Relaxed structures: CaSiF6

A uniaxial stress strained CaSiF6 along [0001]. Positive strain is tensile. Indices refer to the conventional cell of the ordered crystal (R-3). The atoms and the rest of the lattice relaxed, so that the only stress is the imposed one.

CaSiF6 (R-3), -2% uniaxial strain along [0001], relaxed in HSE06 (VASP) (doubtful: the pseudopotential, basis or grid may have caused an error):
{"group": "R-3", "cell": {"a": 5.519, "c": 13.412}, "sites": [["Ca", "3a", 0, 0, 0], ["F", "18f", 0.0526, 0.5888, 0.2393], ["Si", "3b", 0, 0, 0.5]]}

CaSiF6 (R-3), -2% uniaxial strain along [0001], relaxed in PBEsol (GPAW) (doubtful: the pseudopotential, basis or grid may have caused an error):
{"group": "R-3", "cell": {"a": 5.385, "c": 13.449}, "sites": [["Ca", "3a", 0, 0, 0], ["F", "18f", 0.051, 0.7696, 0.5732], ["Si", "3b", 0, 0, 0.5]]}

CaSiF6 (R-3), -2% uniaxial strain along [0001], relaxed in r2SCAN (VASP) (doubtful: the pseudopotential, basis or grid may have caused an error):
{"group": "R-3", "cell": {"a": 5.214, "c": 13.555}, "sites": [["Ca", "3a", 0, 0, 0], ["F", "18f", 0.0229, 0.2762, 0.5721], ["Si", "3b", 0, 0, 0.5]]}

CaSiF6 (R-3), -1% uniaxial strain along [0001], relaxed in HSE06 (VASP) (doubtful: the pseudopotential, basis or grid may have caused an error):
{"group": "R-3", "cell": {"a": 5.54, "c": 13.549}, "sites": [["Ca", "3a", 0, 0, 0], ["F", "18f", 0.0506, 0.5732, 0.2387], ["Si", "3b", 0, 0, 0.5]]}

CaSiF6 (R-3), -1% uniaxial strain along [0001], relaxed in PBEsol (GPAW) (doubtful: the pseudopotential, basis or grid may have caused an error):
{"group": "R-3", "cell": {"a": 5.344, "c": 13.587}, "sites": [["Ca", "3a", 0, 0, 0], ["F", "18f", 0.0477, 0.7657, 0.5726], ["Si", "3b", 0, 0, 0.5]]}

CaSiF6 (R-3), -1% uniaxial strain along [0001], relaxed in r2SCAN (VASP) (doubtful: it relaxed to a cell whose proportions differ from the given one's by over 8%):
{"group": "R-3", "cell": {"a": 5.177, "c": 13.693}, "sites": [["Ca", "3a", 0, 0, 0], ["F", "18f", 0.0205, 0.277, 0.5715], ["Si", "3b", 0, 0, 0.5]]}

CaSiF6 (R-3), +1% uniaxial strain along [0001], relaxed in HSE06 (VASP) (doubtful: the pseudopotential, basis or grid may have caused an error):
{"group": "R-3", "cell": {"a": 5.477, "c": 13.823}, "sites": [["Ca", "3a", 0, 0, 0], ["F", "18f", 0.0488, 0.471, 0.2374], ["Si", "3b", 0, 0, 0.5]]}

CaSiF6 (R-3), +1% uniaxial strain along [0001], relaxed in PBEsol (GPAW) (doubtful: the pseudopotential, basis or grid may have caused an error):
{"group": "R-3", "cell": {"a": 5.292, "c": 13.861}, "sites": [["Ca", "3a", 0, 0, 0], ["F", "18f", 0.0473, 0.7631, 0.5714], ["Si", "3b", 0, 0, 0.5]]}

CaSiF6 (R-3), +1% uniaxial strain along [0001], relaxed in r2SCAN (VASP) (doubtful: it relaxed to a cell whose proportions differ from the given one's by over 8%):
{"group": "R-3", "cell": {"a": 5.11, "c": 13.97}, "sites": [["Ca", "3a", 0, 0, 0], ["F", "18f", 0.0174, 0.2788, 0.5704], ["Si", "3b", 0, 0, 0.5]]}

CaSiF6 (R-3), +2% uniaxial strain along [0001], relaxed in HSE06 (VASP) (doubtful: two programs disagree under PBEsol):
{"group": "R-3", "cell": {"a": 5.454, "c": 13.96}, "sites": [["Ca", "3a", 0, 0, 0], ["F", "18f", 0.0476, 0.5779, 0.2369], ["Si", "3b", 0, 0, 0.5]]}

CaSiF6 (R-3), +2% uniaxial strain along [0001], relaxed in PBEsol (GPAW) (doubtful: two programs disagree under PBEsol):
{"group": "R-3", "cell": {"a": 5.253, "c": 13.998}, "sites": [["Ca", "3a", 0, 0, 0], ["F", "18f", 0.0445, 0.7595, 0.5708], ["Si", "3b", 0, 0, 0.5]]}

CaSiF6 (R-3), +2% uniaxial strain along [0001], relaxed in r2SCAN (VASP) (doubtful: two programs disagree under PBEsol):
{"group": "R-3", "cell": {"a": 5.081, "c": 14.108}, "sites": [["Ca", "3a", 0, 0, 0], ["F", "18f", 0.0166, 0.2798, 0.5699], ["Si", "3b", 0, 0, 0.5]]}

CaSiF6 (R-3), +2% uniaxial strain along [0001], other dimensions held, relaxed in HSE06 (VASP) (doubtful: the pseudopotential, basis or grid may have caused an error):
{"group": "R-3", "cell": {"a": 5.502, "c": 13.96}, "sites": [["Ca", "3a", 0, 0, 0], ["F", "18f", 0.0469, 0.5611, 0.2369], ["Si", "3b", 0, 0, 0.5]]}

CaSiF6 (R-3), +2% uniaxial strain along [0001], other dimensions held, relaxed in PBEsol (GPAW) (doubtful: the pseudopotential, basis or grid may have caused an error):
{"group": "R-3", "cell": {"a": 5.319, "c": 13.998}, "sites": [["Ca", "3a", 0, 0, 0], ["F", "18f", 0.047, 0.4378, 0.2375], ["Si", "3b", 0, 0, 0.5]]}

CaSiF6 (R-3), +2% uniaxial strain along [0001], other dimensions held, relaxed in r2SCAN (VASP) (doubtful: it relaxed to a cell whose proportions differ from the given one's by over 8%):
{"group": "R-3", "cell": {"a": 5.14, "c": 14.108}, "sites": [["Ca", "3a", 0, 0, 0], ["F", "18f", 0.0265, 0.2811, 0.5698], ["Si", "3b", 0, 0, 0.5]]}
